Relaxed surfaces of Re2OsIr (Pmm2)

Miller indices refer to the conventional cell with roughly a = 4.4 Å, b = 2.7 Å, c = 4.8 Å. A slab's termination, or an adsorbate's site, needn't be the most stable one. Unless it was free, the lattice is the bulk crystal's, which may come from another functional.

A (100) slab (4 Ir, 4 Os and 8 Re atoms), relaxed in r2SCAN with the first 8 atoms held:
16
Lattice="2.7459 0 0 0 4.7782 0 0 0 29.7775" pbc="T T F"
Re 0 1.582 11.619
Ir 1.373 4.004 11.619
Re 0 0.003 13.799
Os 1.373 2.372 13.799
Re 0 1.582 15.979
Ir 1.373 4.004 15.979
Re 0 0.003 18.158
Os 1.373 2.372 18.158
Ir 1.373 4.032 7.305
Re 0 1.594 7.368
Re 0 0.012 9.409
Os 1.373 2.381 9.425
Re 0 1.583 20.367
Ir 1.373 4.002 20.351
Re 0 0.02 22.446
Os 1.373 2.35 22.446

A (001) slab (3 Ir, 3 Os and 6 Re atoms), relaxed in r2SCAN with the first 4 atoms held:
12
Lattice="2.7459 0 0 0 4.3593 0 0 0 27.2219" pbc="T T F"
Os 1.373 0 12.038
Re 0 2.18 12.828
Re 0 0 14.407
Ir 1.373 2.18 15.184
Os 1.373 0 7.348
Re 0 2.18 8.041
Re 0 0 9.608
Ir 1.373 2.18 10.39
Os 1.373 0 16.836
Re 0 2.18 17.612
Re 0 0 19.188
Ir 1.373 2.18 19.853

A (011) slab (7 Ir, 7 Os and 14 Re atoms), relaxed in r2SCAN with the first 12 atoms held:
28
Lattice="4.3593 0 0 0 5.511 0 0 0 29.6182" pbc="T T F"
Re 2.18 2.772 12.038
Ir 2.18 5.498 12.022
Os 0 1.402 12.835
Re 0 4.14 12.825
Re 2.18 1.403 14.419
Ir 2.18 4.13 14.402
Os 0 0.034 15.216
Re 0 2.772 15.206
Re 2.18 0.035 16.8
Ir 2.18 2.761 16.783
Re 0 1.404 17.587
Os 0 4.177 17.597
Ir 2.18 2.722 7.373
Re 2.18 5.47 7.395
Re 0 1.379 8.09
Os 0 4.198 8.053
Re 2.18 4.144 9.631
Ir 2.18 1.336 9.657
Os 0 2.763 10.436
Re 0 5.498 10.421
Ir 2.18 1.415 19.171
Re 2.18 4.185 19.217
Re 0 0.029 20.004
Os 0 2.838 19.991
Re 2.18 2.793 21.543
Ir 2.18 5.498 21.572
Re 0 4.188 22.237
Os 0 1.43 22.254

A (101) slab (5 Ir, 5 Os and 10 Re atoms), relaxed in r2SCAN with the first 10 atoms held:
20
Lattice="2.7459 0 0 0 6.4679 0 0 0 30.0758" pbc="T T F"
Os 1.373 4.69 11.558
Ir 1.373 0.897 12.068
Re 0 2.94 13.155
Re 0 5.576 13.701
Os 1.373 1.16 14.779
Ir 1.373 3.835 15.288
Re 0 5.878 16.375
Re 0 2.046 16.921
Os 1.373 4.098 17.999
Ir 1.373 0.306 18.509
Re 0 6.253 7.459
Os 1.373 1.755 8.403
Ir 1.373 4.439 8.801
Re 0 6.443 9.911
Re 0 2.658 10.51
Re 0 2.331 19.578
Re 0 5.009 20.16
Os 1.373 0.542 21.22
Ir 1.373 3.281 21.692
Re 0 5.316 22.619
